Relaxed structures from a DFT study of interstitial H in amorphous Ga2O3

They can include metastable forms and reference structures, such as a clean host or a free molecule. Learned potentials proposed many of the starting structures, and made any amorphous part.

A periodic cell (Ga72HO108, charge +1), relaxed in r2SCAN:
181
Lattice="12.9577 0 0 0 12.9577 0 0 0 12.9577" pbc="T T T"
O 3.521 0.431 0.049
Ga 9.079 2.038 0.035
O 11.732 12.272 0.182
O 1.57 5.33 0.329
O 8.05 7.109 0.294
O 10.385 8.964 0.313
Ga 8.065 11.836 0.337
O 10.551 3.086 0.569
O 0.124 7.733 0.65
O 4.947 10.893 0.595
Ga 0.558 11.96 0.644
Ga 3.95 2.073 0.71
O 2.918 8.147 0.653
O 9.209 0.449 0.798
O 2.381 2.982 0.816
O 8.024 3.378 0.786
Ga 6.237 3.778 0.876
Ga 9.505 4.679 0.899
O 5.788 8.259 0.915
O 11.412 5.486 1.003
Ga 1.405 8.712 1.515
O 1.017 10.43 1.588
O 6.203 5.451 1.654
O 9.204 11.083 1.717
O 6.897 12.331 1.793
Ga 10.621 12.489 1.843
Ga 4.31 8.337 1.914
O 5.262 2.493 2.012
Ga 1.642 4.35 1.974
Ga 12.349 6.679 2.023
Ga 11.464 3.007 2.12
Ga 8.096 7.002 2.134
Ga 10.348 9.583 2.144
O 0.867 12.786 2.254
O 11.562 1.164 2.431
Ga 5.46 11.258 2.371
O 0.295 3.136 2.491
O 9.135 5.466 2.486
O 11.578 10.97 2.595
O 9.004 8.477 2.822
O 0.823 5.917 2.884
O 11.691 8.15 2.914
O 4.4 9.818 3.021
O 4.559 12.789 2.997
Ga 0.549 1.384 3.142
O 4.122 6.928 3.071
Ga 8.11 12.218 3.209
Ga 5.71 1.271 3.271
O 2.954 4.507 3.256
O 1.919 8.401 3.311
Ga 0.373 11.157 3.267
Ga 5.664 5.95 3.352
O 9.789 12.771 3.628
O 10.526 3.263 3.691
O 7.143 6.979 3.718
Ga 2.383 6.503 3.763
O 7.37 0.952 3.93
O 2.276 1.53 3.949
O 6.958 10.999 3.995
O 2.121 11.366 4.09
Ga 10.797 1.23 4.232
Ga 2.927 9.712 4.155
Ga 3.16 12.87 4.2
Ga 9.435 4.71 4.263
Ga 3.304 3.075 4.353
O 7.87 3.785 4.609
Ga 8.772 7.929 4.614
O 12.598 0.8 4.73
Ga 11.862 8.618 4.666
O 4.827 2.027 4.774
O 5.236 4.936 4.814
O 12.95 10.107 4.821
O 9.794 6.395 5.021
O 10.178 9.219 5.14
Ga 8.112 2.021 5.214
O 2.587 6.668 5.571
Ga 7.253 10.69 5.749
O 9.804 1.588 5.787
O 4.086 12.619 5.798
O 2.815 3.859 5.918
Ga 6.489 4.098 5.91
O 7.696 8.707 5.865
O 3.503 9.573 5.872
Ga 3.942 5.496 6.118
O 12.133 7.474 6.055
Ga 5.434 1.011 6.364
Ga 0.348 1.074 6.436
O 12.63 2.936 6.419
O 10.116 4.356 6.415
O 6.834 2.332 6.521
Ga 11.006 6.039 6.574
Ga 0.445 10.513 6.586
Ga 4.383 11.015 6.646
O 6.659 12.584 6.619
O 8.782 11.213 6.696
O 4.8 7.142 6.779
Ga 10.108 9.944 6.806
O 1.118 12.19 6.832
Ga 6.262 8.216 6.884
O 5.906 10.073 6.87
Ga 10.822 2.659 6.96
Ga 3.121 8.122 7.086
O 1.302 8.971 7.108
O 7.3 5.142 7.191
O 1.973 1.569 7.286
O 4.843 4.273 7.323
O 11.649 10.885 7.299
Ga 3.314 2.982 7.503
O 12.678 5.544 7.462
Ga 0.446 7.296 7.475
O 11.858 0.914 7.66
Ga 0.528 3.956 7.708
O 4.484 1.529 7.926
Ga 8.973 4.767 8.036
Ga 7.901 12.355 7.964
Ga 2.393 12.878 8.048
O 2.187 6.868 8.203
O 10.139 6.241 8.293
O 9.815 8.954 8.31
O 3.711 11.573 8.261
Ga 11.264 12.326 8.408
O 9.735 2.983 8.494
O 2.19 4.133 8.482
H 12.422 2 8.596
O 6.899 8.001 8.637
Ga 6.094 4.713 8.693
O 9.529 0.048 8.803
O 4.133 8.756 8.803
O 12.525 7.961 9.026
O 12.642 2.86 9.068
Ga 8.235 9.148 9.258
O 7.607 10.896 9.275
O 7.059 0.577 9.38
O 7.836 4.848 9.53
Ga 2.75 5.667 9.524
Ga 10.694 7.604 9.482
Ga 5.41 1.494 9.588
O 4.79 5.891 9.602
Ga 3.675 10.325 9.638
Ga 5.366 7.677 9.67
O 1.619 12.795 9.706
Ga 9.48 1.696 9.759
O 1.856 9.988 9.793
O 5.539 3.323 9.884
O 11.901 11.788 10.09
Ga 0.954 8.389 10.198
Ga 0.7 11.256 10.526
O 4.247 0.506 10.624
O 9.188 8.327 10.634
Ga 7.574 12.167 10.609
Ga 12.551 2.422 10.842
O 2.038 7.018 10.849
O 11.035 1.358 10.906
O 2.939 4.416 10.958
O 4.738 10.668 11.078
O 8.565 2.436 11.217
Ga 8.141 4.309 11.211
O 11.513 7.01 11.247
Ga 2.435 0.56 11.294
Ga 4.813 4.449 11.332
O 5.976 8.037 11.345
O 0.014 9.522 11.404
O 1.271 2.008 11.49
O 9.176 12.021 11.536
Ga 10.921 12.505 11.522
O 12.732 4.09 11.617
O 6.628 4.996 11.988
O 9.644 5.042 12.007
O 1.44 12.035 12.046
Ga 11.506 5.365 12.075
O 6.665 12.627 12.103
Ga 1.683 3.77 12.167
Ga 4.83 12.274 12.192
Ga 11.893 8.454 12.379
Ga 8.745 8.622 12.404
Ga 5.745 9.591 12.437
O 4.405 5.984 12.485
O 7.582 10.063 12.504
O 5.047 3.071 12.573
Ga 2.7 6.601 12.553
Ga 6.138 6.684 12.82

A periodic cell (Ga72HO108, charge +1), relaxed in HSE06:
181
Lattice="12.9577 0 0 0 12.9577 0 0 0 12.9577" pbc="T T T"
O 3.531 0.435 0.032
Ga 9.078 2.039 0.043
O 11.725 12.275 0.191
O 1.589 5.328 0.327
O 8.045 7.125 0.299
O 10.384 8.962 0.314
Ga 8.065 11.835 0.335
O 10.544 3.085 0.593
O 2.915 8.141 0.649
O 4.948 10.892 0.583
Ga 3.953 2.074 0.694
O 0.12 7.737 0.66
Ga 0.544 11.958 0.657
O 9.204 0.451 0.801
O 2.386 2.982 0.803
O 8.02 3.383 0.771
Ga 6.234 3.778 0.874
Ga 9.505 4.672 0.904
O 5.776 8.257 0.898
O 11.416 5.488 1.008
Ga 1.41 8.71 1.51
O 6.193 5.444 1.648
O 1.004 10.423 1.588
O 9.207 11.086 1.714
O 6.897 12.315 1.788
Ga 10.615 12.488 1.848
Ga 4.309 8.328 1.906
O 5.27 2.473 1.989
Ga 1.65 4.341 1.969
Ga 12.357 6.674 2.028
Ga 11.471 3.003 2.132
Ga 8.112 7.015 2.133
Ga 10.348 9.586 2.141
O 0.845 12.773 2.27
O 11.559 1.164 2.444
Ga 5.454 11.255 2.356
O 0.304 3.12 2.48
O 9.134 5.471 2.479
O 11.573 10.965 2.598
O 9.019 8.479 2.834
O 0.835 5.91 2.876
O 11.694 8.137 2.925
O 4.406 9.81 3.008
O 4.561 12.779 2.995
O 4.124 6.918 3.058
Ga 0.548 1.377 3.153
Ga 8.106 12.223 3.203
Ga 5.706 1.264 3.26
O 2.954 4.489 3.256
Ga 5.672 5.953 3.344
O 1.935 8.396 3.298
Ga 0.37 11.14 3.268
O 9.784 12.775 3.626
O 10.537 3.279 3.694
O 7.145 6.987 3.7
Ga 2.392 6.494 3.756
O 7.372 0.965 3.905
O 2.276 1.514 3.947
O 6.965 11.014 4.001
Ga 2.937 9.706 4.144
O 2.126 11.355 4.081
Ga 10.798 1.225 4.235
Ga 3.165 12.859 4.198
Ga 9.44 4.72 4.254
Ga 3.296 3.059 4.352
O 7.885 3.795 4.613
Ga 8.768 7.931 4.622
O 12.595 0.826 4.744
Ga 11.857 8.607 4.672
O 4.818 2.01 4.757
O 5.258 4.947 4.814
O 12.942 10.101 4.825
O 9.786 6.394 5.027
Ga 8.11 2.027 5.194
O 10.181 9.202 5.166
O 2.605 6.656 5.559
O 9.802 1.605 5.775
Ga 7.249 10.708 5.751
O 4.094 12.609 5.79
O 2.835 3.849 5.914
Ga 6.503 4.106 5.909
O 7.677 8.717 5.852
O 3.49 9.567 5.867
Ga 3.959 5.492 6.111
O 12.142 7.455 6.05
Ga 5.436 1.009 6.355
O 12.63 2.94 6.444
O 10.119 4.364 6.429
Ga 0.341 1.082 6.452
O 6.827 2.335 6.488
Ga 11.005 6.04 6.583
Ga 0.431 10.509 6.588
Ga 4.36 11.01 6.644
O 6.676 12.599 6.615
O 8.776 11.21 6.709
O 4.801 7.154 6.772
Ga 10.102 9.949 6.817
O 1.099 12.187 6.836
Ga 6.251 8.24 6.884
O 5.894 10.091 6.857
Ga 10.819 2.667 6.955
Ga 3.117 8.111 7.075
O 1.292 8.971 7.113
O 7.306 5.122 7.207
O 1.973 1.557 7.296
O 4.845 4.283 7.324
O 11.64 10.889 7.31
Ga 3.314 2.983 7.5
O 12.673 5.548 7.48
Ga 0.44 7.298 7.485
O 11.854 0.917 7.672
Ga 0.52 3.965 7.729
O 4.496 1.545 7.911
Ga 8.98 4.765 8.047
Ga 7.899 12.36 7.971
Ga 2.363 12.863 8.057
O 2.186 6.864 8.192
O 10.137 6.245 8.298
O 9.813 8.953 8.314
O 3.683 11.564 8.255
Ga 11.262 12.331 8.419
O 9.749 2.984 8.497
O 2.191 4.134 8.475
H 12.413 2.01 8.602
O 6.892 8.027 8.632
Ga 6.096 4.706 8.695
O 9.528 0.057 8.814
O 4.129 8.754 8.802
O 12.524 7.955 9.039
O 12.642 2.859 9.079
Ga 8.237 9.154 9.259
O 7.623 10.903 9.283
O 7.044 0.569 9.378
O 7.841 4.83 9.536
Ga 2.758 5.671 9.514
Ga 10.691 7.605 9.485
Ga 5.402 1.493 9.579
O 4.795 5.896 9.593
Ga 3.667 10.319 9.636
Ga 5.367 7.681 9.666
O 1.616 12.781 9.72
Ga 9.509 1.706 9.766
O 1.853 9.986 9.821
O 5.534 3.322 9.882
O 11.899 11.791 10.1
Ga 0.949 8.39 10.208
Ga 0.696 11.253 10.546
O 4.239 0.508 10.614
O 9.19 8.335 10.634
Ga 7.58 12.179 10.608
O 2.036 7.02 10.843
O 11.052 1.358 10.913
Ga 12.561 2.425 10.851
O 2.94 4.43 10.951
O 4.728 10.665 11.073
O 8.587 2.436 11.22
Ga 8.145 4.306 11.219
Ga 2.433 0.559 11.296
Ga 4.816 4.455 11.326
O 11.506 7.005 11.255
O 5.978 8.042 11.337
O 0.002 9.515 11.408
O 1.285 2.018 11.477
O 9.175 12.036 11.54
Ga 10.921 12.506 11.53
O 12.731 4.087 11.63
O 6.631 5.001 11.983
O 9.648 5.033 12.019
Ga 11.506 5.363 12.085
O 1.418 12.051 12.059
O 6.662 12.616 12.099
Ga 1.691 3.776 12.16
Ga 4.83 12.269 12.179
Ga 11.889 8.444 12.386
Ga 8.745 8.626 12.402
Ga 5.749 9.593 12.429
O 4.411 5.993 12.464
Ga 2.706 6.601 12.541
O 7.585 10.063 12.504
O 5.043 3.087 12.572
Ga 6.141 6.687 12.812

A periodic cell (Ga72HO108, net moment 1 μB), relaxed in r2SCAN:
181
Lattice="12.9577 0 0 0 12.9577 0 0 0 12.9577" pbc="T T T"
O 3.532 0.459 0.045
O 11.704 12.207 0.195
O 8.063 7.105 0.283
O 10.403 9 0.343
O 1.637 5.34 0.365
Ga 8.049 11.797 0.41
O 10.613 3.016 0.515
Ga 0.548 11.977 0.634
O 9.211 0.402 0.727
Ga 3.975 2.093 0.722
O 0.144 7.749 0.69
O 2.935 8.167 0.705
O 4.934 10.921 0.657
O 2.367 2.954 0.772
O 8.101 3.313 0.846
Ga 6.325 3.749 0.877
Ga 9.577 4.593 0.888
O 11.491 5.434 0.995
O 5.784 8.251 0.976
Ga 1.423 8.724 1.577
O 1.011 10.439 1.577
O 6.279 5.421 1.688
O 9.188 11.081 1.808
O 6.9 12.361 1.877
Ga 10.609 12.499 1.873
O 5.321 2.449 2.018
Ga 1.67 4.322 1.979
Ga 12.38 6.651 2.037
Ga 4.312 8.334 1.984
Ga 11.505 2.935 2.081
Ga 8.114 6.9 2.103
Ga 10.347 9.589 2.178
O 0.901 12.786 2.25
Ga 5.462 11.266 2.422
O 11.599 1.123 2.457
O 0.326 3.107 2.502
O 9.207 5.41 2.471
O 11.576 10.972 2.621
O 9.047 8.383 2.776
O 0.866 5.911 2.9
O 11.736 8.116 2.963
O 4.161 6.888 3.092
O 4.442 9.81 3.09
O 4.593 12.777 3.121
Ga 0.568 1.359 3.188
Ga 5.736 1.281 3.346
O 2.982 4.468 3.267
Ga 0.392 11.177 3.263
Ga 8.119 12.228 3.295
Ga 5.7 5.908 3.371
O 1.991 8.423 3.36
O 9.787 12.844 3.649
O 10.581 3.22 3.668
O 7.217 6.897 3.723
Ga 2.415 6.499 3.784
O 2.297 1.521 3.988
O 7.018 10.913 4.007
O 7.342 0.889 4.126
O 2.139 11.353 4.108
Ga 9.509 4.638 4.236
Ga 10.855 1.253 4.325
Ga 2.991 9.725 4.272
Ga 3.16 12.859 4.289
Ga 3.291 3.071 4.413
Ga 8.871 7.786 4.546
O 7.943 3.75 4.668
Ga 11.826 8.678 4.687
O 12.641 0.724 4.761
O 4.854 2.087 4.83
O 12.935 10.146 4.814
O 5.278 4.936 4.858
O 9.951 6.312 4.978
O 10.09 9.291 5.031
Ga 8.218 2.002 5.327
O 2.649 6.703 5.575
Ga 7.446 10.263 5.611
O 9.911 1.641 5.887
Ga 6.528 4.071 5.937
O 7.809 8.408 5.901
O 4.033 12.691 5.913
O 2.812 3.891 5.966
O 3.65 9.683 5.965
Ga 3.965 5.505 6.149
O 12.734 2.924 6.285
O 11.836 7.877 6.342
Ga 5.42 1.075 6.443
Ga 0.37 1.116 6.497
O 6.875 2.309 6.586
O 10.226 4.348 6.579
Ga 11.035 6.084 6.606
Ga 0.455 10.58 6.563
O 8.768 11.061 6.631
Ga 4.731 11.138 6.726
O 4.811 7.118 6.843
Ga 10.21 9.839 6.799
O 6.085 9.919 6.814
O 1.153 12.227 6.841
O 12.875 5.729 6.929
Ga 6.341 8.056 6.944
O 6.385 12.495 6.905
O 1.353 9.037 7.028
Ga 3.195 8.214 7.132
O 7.331 5.151 7.192
O 2.032 1.583 7.33
Ga 11.017 2.69 7.299
O 11.659 10.909 7.29
O 4.854 4.287 7.365
Ga 0.452 7.445 7.448
Ga 0.55 4.11 7.476
Ga 3.294 3.025 7.586
O 11.892 0.95 7.723
Ga 7.886 12.13 7.896
O 4.51 1.601 8.022
Ga 2.518 12.865 7.981
Ga 9.018 4.742 8.075
O 2.2 6.977 8.234
O 3.843 11.577 8.287
O 10.23 6.233 8.36
O 9.838 8.971 8.362
Ga 11.226 12.372 8.386
O 9.496 2.884 8.526
O 2.129 4.209 8.491
Ga 6.125 4.782 8.706
O 6.942 7.936 8.701
O 9.435 12.875 8.694
O 12.251 3.54 8.758
O 4.189 8.804 8.838
O 12.58 7.941 9.072
Ga 8.253 9.112 9.298
O 7.502 10.826 9.287
O 7.181 0.66 9.527
O 7.858 5.017 9.544
Ga 2.752 5.739 9.524
Ga 10.736 7.609 9.529
O 4.819 5.937 9.62
Ga 5.468 1.566 9.663
Ga 8.932 1.59 9.673
Ga 5.381 7.709 9.723
Ga 3.686 10.366 9.666
O 1.763 12.752 9.666
O 1.864 10.019 9.803
O 5.613 3.391 9.921
O 11.907 11.852 10.082
Ga 0.979 8.429 10.248
Ga 12.824 2.735 10.29
Ga 0.724 11.34 10.496
O 4.345 0.519 10.658
O 9.202 8.345 10.686
Ga 7.583 12.056 10.651
H 11.188 1.65 10.898
O 2.08 7.083 10.894
O 3.006 4.534 10.961
O 10.359 1.106 11.062
O 1.519 2.208 11.11
O 4.714 10.671 11.146
Ga 2.487 0.631 11.229
O 8.342 2.546 11.236
Ga 8.166 4.401 11.198
O 11.526 7.049 11.29
Ga 4.857 4.506 11.36
O 5.979 8.072 11.392
O 0.017 9.571 11.428
O 12.886 4.211 11.503
O 9.142 11.659 11.562
Ga 10.83 12.296 11.553
O 6.662 5.03 12.036
O 9.709 5.031 12.015
O 1.391 12.175 12.024
Ga 1.738 3.817 12.13
Ga 11.58 5.36 12.052
O 6.692 12.578 12.137
Ga 4.839 12.289 12.227
Ga 11.92 8.487 12.419
O 4.441 6.017 12.543
Ga 8.755 8.65 12.452
Ga 5.708 9.592 12.516
O 5.066 3.112 12.6
Ga 2.735 6.628 12.587
O 7.533 10.019 12.659
Ga 6.162 6.711 12.849
Ga 9.12 1.994 12.864

A periodic cell (Ga72HO108, net moment 1 μB), relaxed in HSE06:
181
Lattice="12.9577 0 0 0 12.9577 0 0 0 12.9577" pbc="T T T"
O 3.542 0.467 0.025
O 11.698 12.207 0.202
O 8.058 7.122 0.287
O 10.402 8.994 0.343
O 1.656 5.341 0.367
Ga 8.049 11.794 0.403
O 10.603 3.017 0.533
O 4.929 10.922 0.638
Ga 0.536 11.976 0.645
O 9.207 0.402 0.723
Ga 3.98 2.097 0.708
O 0.14 7.754 0.702
O 2.934 8.162 0.703
O 2.377 2.96 0.765
O 8.095 3.321 0.845
Ga 6.32 3.755 0.878
Ga 9.575 4.591 0.891
O 11.494 5.437 1.003
O 5.773 8.254 0.959
Ga 1.429 8.725 1.572
O 1.002 10.435 1.578
O 6.267 5.419 1.684
O 9.193 11.084 1.799
O 6.9 12.342 1.863
Ga 10.605 12.498 1.875
O 5.324 2.438 1.999
Ga 1.678 4.318 1.976
Ga 12.39 6.648 2.044
Ga 4.312 8.329 1.978
Ga 11.512 2.933 2.085
Ga 8.128 6.922 2.101
Ga 10.345 9.593 2.172
O 0.88 12.776 2.263
Ga 5.452 11.27 2.398
O 11.595 1.124 2.465
O 0.335 3.095 2.488
O 9.204 5.422 2.459
O 11.572 10.965 2.624
O 9.063 8.388 2.793
O 0.878 5.907 2.897
O 11.738 8.1 2.976
O 4.166 6.886 3.087
O 4.446 9.811 3.074
O 4.591 12.777 3.102
Ga 0.568 1.356 3.193
Ga 5.73 1.28 3.335
O 2.982 4.458 3.268
O 2.006 8.422 3.349
Ga 0.39 11.164 3.264
Ga 8.115 12.236 3.282
Ga 5.708 5.913 3.367
O 9.783 12.847 3.642
O 10.588 3.235 3.661
O 7.222 6.905 3.706
Ga 2.424 6.493 3.78
O 2.299 1.51 3.981
O 7.024 10.931 4.008
O 7.346 0.907 4.091
O 2.144 11.348 4.099
Ga 9.508 4.647 4.211
Ga 10.854 1.251 4.324
Ga 3.001 9.725 4.26
Ga 3.166 12.854 4.276
Ga 3.288 3.059 4.409
Ga 8.872 7.781 4.559
O 7.955 3.763 4.667
Ga 11.828 8.67 4.692
O 12.639 0.753 4.768
O 4.846 2.072 4.814
O 12.932 10.144 4.819
O 5.299 4.946 4.858
O 9.938 6.3 4.991
O 10.096 9.27 5.059
Ga 8.216 2.01 5.301
O 2.66 6.689 5.568
Ga 7.438 10.275 5.605
O 9.904 1.653 5.869
Ga 6.541 4.079 5.937
O 7.78 8.42 5.878
O 4.056 12.682 5.887
O 2.838 3.879 5.961
O 3.639 9.675 5.957
Ga 3.979 5.5 6.143
O 12.737 2.926 6.32
O 11.861 7.843 6.326
Ga 5.422 1.073 6.435
Ga 0.364 1.12 6.508
O 6.87 2.31 6.548
O 10.239 4.346 6.611
Ga 11.041 6.073 6.617
Ga 0.444 10.572 6.568
O 8.76 11.059 6.632
Ga 4.708 11.138 6.721
O 4.811 7.128 6.833
O 6.071 9.939 6.798
Ga 10.2 9.851 6.808
O 1.135 12.221 6.848
Ga 6.325 8.084 6.942
O 6.39 12.507 6.919
O 12.873 5.72 6.973
O 1.346 9.036 7.04
Ga 3.191 8.205 7.123
O 7.341 5.128 7.209
O 2.035 1.569 7.336
Ga 11.015 2.687 7.309
O 11.651 10.907 7.302
O 4.86 4.298 7.366
Ga 0.54 4.105 7.519
Ga 0.452 7.44 7.459
Ga 3.299 3.023 7.578
O 11.879 0.941 7.717
Ga 7.887 12.13 7.896
O 4.527 1.62 8.009
Ga 2.48 12.852 7.999
Ga 9.027 4.736 8.087
O 2.204 6.973 8.229
O 3.814 11.574 8.276
O 10.229 6.237 8.366
O 9.836 8.965 8.358
Ga 11.223 12.371 8.399
O 9.497 2.876 8.532
O 2.142 4.207 8.485
Ga 6.129 4.778 8.709
O 6.933 7.959 8.693
O 9.431 12.872 8.7
O 12.256 3.515 8.79
O 4.185 8.804 8.834
O 12.581 7.941 9.081
Ga 8.257 9.113 9.295
O 7.518 10.83 9.289
O 7.185 0.671 9.543
Ga 2.762 5.74 9.517
Ga 10.738 7.607 9.529
O 7.864 5.006 9.551
O 4.824 5.943 9.613
Ga 5.465 1.57 9.657
Ga 8.932 1.592 9.68
Ga 5.38 7.713 9.717
Ga 3.679 10.363 9.659
O 1.751 12.746 9.686
O 1.863 10.021 9.829
O 5.611 3.393 9.921
O 11.904 11.848 10.093
Ga 12.821 2.728 10.327
Ga 0.976 8.431 10.256
Ga 0.718 11.336 10.52
O 4.338 0.524 10.644
Ga 7.589 12.062 10.647
O 9.207 8.354 10.682
H 11.174 1.638 10.912
O 2.08 7.087 10.889
O 3.009 4.546 10.959
O 10.353 1.093 11.059
O 1.527 2.214 11.118
O 4.709 10.672 11.133
Ga 2.484 0.634 11.237
O 8.361 2.553 11.245
Ga 8.17 4.403 11.207
O 11.522 7.044 11.296
Ga 4.86 4.512 11.357
O 5.978 8.077 11.384
O 0.01 9.563 11.434
O 12.886 4.209 11.527
O 9.139 11.661 11.566
Ga 10.825 12.295 11.561
O 6.665 5.037 12.035
O 9.711 5.031 12.028
O 1.377 12.185 12.039
Ga 1.746 3.825 12.129
Ga 11.58 5.361 12.065
O 6.688 12.565 12.127
Ga 4.839 12.287 12.208
Ga 11.918 8.478 12.425
Ga 8.756 8.654 12.446
O 4.447 6.027 12.524
Ga 5.711 9.595 12.504
O 5.066 3.127 12.6
Ga 2.741 6.629 12.576
O 7.534 10.017 12.655
Ga 6.163 6.716 12.842
Ga 9.111 1.999 12.879

A periodic cell (Ga72HO108, charge -1), relaxed in r2SCAN:
181
Lattice="12.9577 0 0 0 12.9577 0 0 0 12.9577" pbc="T T T"
O 3.558 0.465 0.032
O 11.683 12.249 0.187
O 1.613 5.343 0.35
O 8.052 7.125 0.285
O 10.398 8.972 0.355
Ga 8.063 11.795 0.412
O 10.606 3.002 0.497
O 4.925 10.937 0.645
Ga 0.514 11.994 0.624
Ga 3.974 2.102 0.711
O 0.132 7.74 0.692
O 2.914 8.166 0.697
O 9.178 0.409 0.774
O 2.365 2.96 0.771
O 8.1 3.258 0.824
Ga 6.343 3.73 0.862
Ga 9.53 4.528 0.882
O 11.503 5.394 1.019
O 5.766 8.262 0.98
Ga 1.404 8.731 1.565
O 1.001 10.449 1.563
O 6.283 5.405 1.681
O 9.178 11.069 1.83
O 6.89 12.357 1.878
Ga 10.595 12.52 1.858
O 5.322 2.442 2.005
Ga 1.664 4.326 1.965
Ga 12.373 6.639 2.035
Ga 4.287 8.333 1.976
Ga 11.502 2.948 2.057
Ga 8.134 6.904 2.099
Ga 10.351 9.592 2.178
O 0.894 12.793 2.246
Ga 5.455 11.265 2.409
O 11.597 1.136 2.461
O 0.323 3.115 2.496
O 9.204 5.399 2.451
O 11.575 10.982 2.61
O 9.065 8.377 2.793
O 0.869 5.913 2.898
O 11.744 8.116 2.963
O 4.163 6.889 3.09
O 4.432 9.814 3.079
O 4.585 12.773 3.115
Ga 0.561 1.37 3.18
Ga 5.746 1.266 3.323
O 2.983 4.472 3.252
O 1.991 8.428 3.347
Ga 0.386 11.182 3.252
Ga 8.126 12.223 3.284
Ga 5.706 5.906 3.356
O 10.585 3.231 3.657
O 7.225 6.892 3.714
O 9.794 12.84 3.658
Ga 2.417 6.496 3.774
O 2.298 1.529 3.972
O 7.015 10.916 4.006
O 7.345 0.884 4.119
O 2.132 11.362 4.098
Ga 9.5 4.638 4.213
Ga 10.85 1.268 4.319
Ga 2.982 9.734 4.262
Ga 3.154 12.868 4.279
Ga 3.304 3.073 4.395
Ga 8.874 7.779 4.559
O 7.939 3.751 4.658
Ga 11.839 8.669 4.689
O 12.643 0.763 4.764
O 4.861 2.08 4.808
O 5.278 4.943 4.847
O 12.936 10.15 4.811
O 9.941 6.295 4.986
O 10.105 9.271 5.059
Ga 8.213 2.002 5.319
O 2.638 6.702 5.565
Ga 7.429 10.279 5.615
O 9.903 1.649 5.881
Ga 6.524 4.076 5.931
O 7.797 8.419 5.893
O 4.023 12.699 5.905
O 2.84 3.885 5.951
O 3.636 9.696 5.956
Ga 3.959 5.509 6.138
O 11.892 7.805 6.299
Ga 5.413 1.081 6.432
O 12.718 2.94 6.359
Ga 0.358 1.13 6.506
O 6.867 2.314 6.574
O 10.232 4.337 6.606
Ga 11.048 6.056 6.62
Ga 0.449 10.583 6.565
O 8.749 11.077 6.634
Ga 4.722 11.151 6.723
O 4.804 7.133 6.827
O 6.067 9.923 6.811
Ga 10.187 9.869 6.807
O 1.147 12.232 6.84
Ga 6.337 8.064 6.943
O 6.375 12.497 6.894
O 1.346 9.041 7.037
O 12.858 5.693 7.065
Ga 3.191 8.231 7.127
O 7.332 5.157 7.179
O 2.028 1.592 7.33
Ga 10.996 2.665 7.341
O 11.656 10.903 7.291
O 4.86 4.305 7.356
Ga 0.458 7.432 7.463
Ga 3.297 3.034 7.58
Ga 0.506 4.07 7.625
O 11.87 0.922 7.7
Ga 7.871 12.161 7.913
O 4.517 1.613 8.015
Ga 2.507 12.875 7.982
Ga 9.008 4.741 8.078
O 2.211 6.981 8.216
O 3.828 11.583 8.28
O 10.224 6.234 8.366
O 9.836 8.963 8.352
Ga 11.211 12.362 8.404
O 9.464 2.886 8.53
O 2.156 4.22 8.498
Ga 6.118 4.805 8.702
O 6.935 7.959 8.7
O 9.434 12.863 8.7
O 4.172 8.823 8.836
O 12.252 3.427 8.883
O 12.57 7.963 9.076
Ga 8.262 9.122 9.3
O 7.51 10.831 9.295
O 7.188 0.649 9.51
O 7.842 5.085 9.532
Ga 2.764 5.765 9.514
Ga 10.737 7.596 9.539
O 4.814 5.968 9.607
Ga 5.491 1.579 9.66
Ga 8.935 1.624 9.744
Ga 5.375 7.738 9.722
Ga 3.66 10.384 9.668
O 1.769 12.763 9.671
O 1.834 10.052 9.809
O 5.569 3.416 9.903
O 11.866 11.833 10.093
Ga 0.958 8.462 10.262
Ga 12.811 2.558 10.39
Ga 0.694 11.382 10.505
O 4.373 0.513 10.643
O 9.206 8.336 10.687
Ga 7.675 12.067 10.658
H 12.283 1.198 10.776
O 2.073 7.122 10.881
O 2.998 4.625 10.989
O 1.673 2.264 11.05
O 4.695 10.672 11.143
Ga 2.516 0.644 11.229
O 10.073 1.125 11.166
O 8.178 2.633 11.206
Ga 8.149 4.458 11.185
O 11.542 6.999 11.295
Ga 4.852 4.532 11.365
O 5.971 8.087 11.392
O 0 9.57 11.453
Ga 10.785 12.433 11.54
O 12.842 4.076 11.568
O 9.18 11.543 11.599
O 9.696 5.042 12.029
O 6.644 5.071 12.027
O 1.388 12.197 12.03
Ga 1.738 3.816 12.114
Ga 11.578 5.298 12.075
O 6.725 12.571 12.122
Ga 4.87 12.301 12.202
Ga 11.904 8.459 12.414
Ga 8.751 8.67 12.451
Ga 5.695 9.6 12.516
O 5.057 3.132 12.593
O 4.434 6.039 12.566
Ga 2.719 6.624 12.565
Ga 9.166 1.936 12.716
O 7.513 10.009 12.698
Ga 6.154 6.727 12.86
